Relaxed surfaces of Bi4As3Te (Pm)

Miller indices refer to the conventional cell with roughly a = 7.8 Å, b = 4.2 Å, c = 7.8 Å, beta = 107.1°. A slab's termination, or an adsorbate's site, needn't be the most stable one. Unless it was free, the lattice is the bulk crystal's, which may come from another functional.

A (001) slab (6 As, 8 Bi and 2 Te atoms), relaxed in r2SCAN+rVV10 with the first 8 atoms held:
16
Lattice="4.1396 0 0 0 7.6774 0 0 0 26.9596" pbc="T T F"
As 2.07 6.233 10.883
As 0 2.428 10.954
Bi 2.07 3.758 12.353
Bi 0 7.665 12.38
Te 2.07 1.279 14.58
As 0 5.147 14.675
Bi 2.07 6.337 16.172
Bi 0 2.878 16.318
Te 2.07 3.583 7.188
As 0 7.426 7.233
Bi 2.07 0.914 8.718
Bi 0 5.105 8.776
As 0 0.186 18.155
As 2.07 4.039 18.359
Bi 2.07 1.389 19.592
Bi 0 5.599 19.706

A (10-1) slab (9 As, 12 Bi and 3 Te atoms), relaxed in r2SCAN+rVV10 with the first 8 atoms held:
24
Lattice="4.1396 0 0 0 9.1529 0 0 0 30.1073" pbc="T T F"
Te 2.07 2.045 13.395
As 2.07 6.636 13.411
Bi 0 8.85 13.643
Bi 0 4.581 13.669
As 0 8.816 16.445
As 0 4.272 16.478
Bi 2.07 6.905 16.508
Bi 2.07 2.356 16.712
Te 2.07 6.204 7.012
As 2.07 1.645 7.321
Bi 0 4.135 7.411
Bi 0 8.952 7.575
Bi 2.07 2.151 10.159
As 0 4.064 10.174
As 0 8.633 10.372
Bi 2.07 6.744 10.512
Bi 0 4.45 19.749
Te 2.07 6.731 19.655
Bi 0 0.209 19.776
As 2.07 2.183 19.816
As 0 4.481 22.518
As 0 9.063 22.54
Bi 2.07 2.621 22.73
Bi 2.07 7.24 22.825

A (101) slab (18 As, 24 Bi and 6 Te atoms), relaxed in r2SCAN+rVV10 with the first 16 atoms held:
48
Lattice="8.2792 0 0 0 12.3302 0 0 0 26.1493" pbc="T T F"
Bi 0 6.152 11.806
Bi 4.14 6.152 11.806
As 0 2.762 12.148
As 4.14 2.762 12.148
As 0 8.961 12.116
As 4.14 8.961 12.116
Bi 0 12.291 12.114
Bi 4.14 12.291 12.114
Bi 2.07 9.195 14.032
Bi 6.209 9.195 14.032
Bi 2.07 2.825 14.06
Bi 6.209 2.825 14.06
Te 2.07 5.877 14.343
Te 6.209 5.877 14.343
As 2.07 12.059 14.328
As 6.209 12.059 14.328
Bi 0.496 0.53 7.138
Bi 3.644 0.53 7.138
Bi 4.658 6.56 7.27
Bi 7.761 6.56 7.27
As 0.082 3.168 7.606
As 4.058 3.168 7.606
As 4.198 9.231 7.584
As 8.221 9.231 7.584
Bi 6.209 3.144 9.402
Bi 2.07 9.013 9.381
Bi 2.07 3.353 9.548
Bi 6.209 9.311 9.504
As 6.209 5.985 9.581
Te 2.07 12.149 9.675
Te 6.209 12.237 9.805
As 2.07 6.115 9.903
Bi 0.007 12.132 16.522
Bi 4.133 12.132 16.522
As 4.149 2.626 16.597
As 8.27 2.626 16.597
As 4.142 8.749 16.694
As 8.276 8.749 16.694
Bi 4.167 5.913 16.971
Bi 8.252 5.913 16.971
Bi 2.07 2.923 18.462
Bi 6.209 2.918 18.481
Bi 2.07 8.904 18.544
Bi 6.209 8.915 18.542
As 2.07 5.646 18.847
Te 6.209 11.832 18.844
As 6.209 5.65 18.893
Te 2.07 11.822 18.856
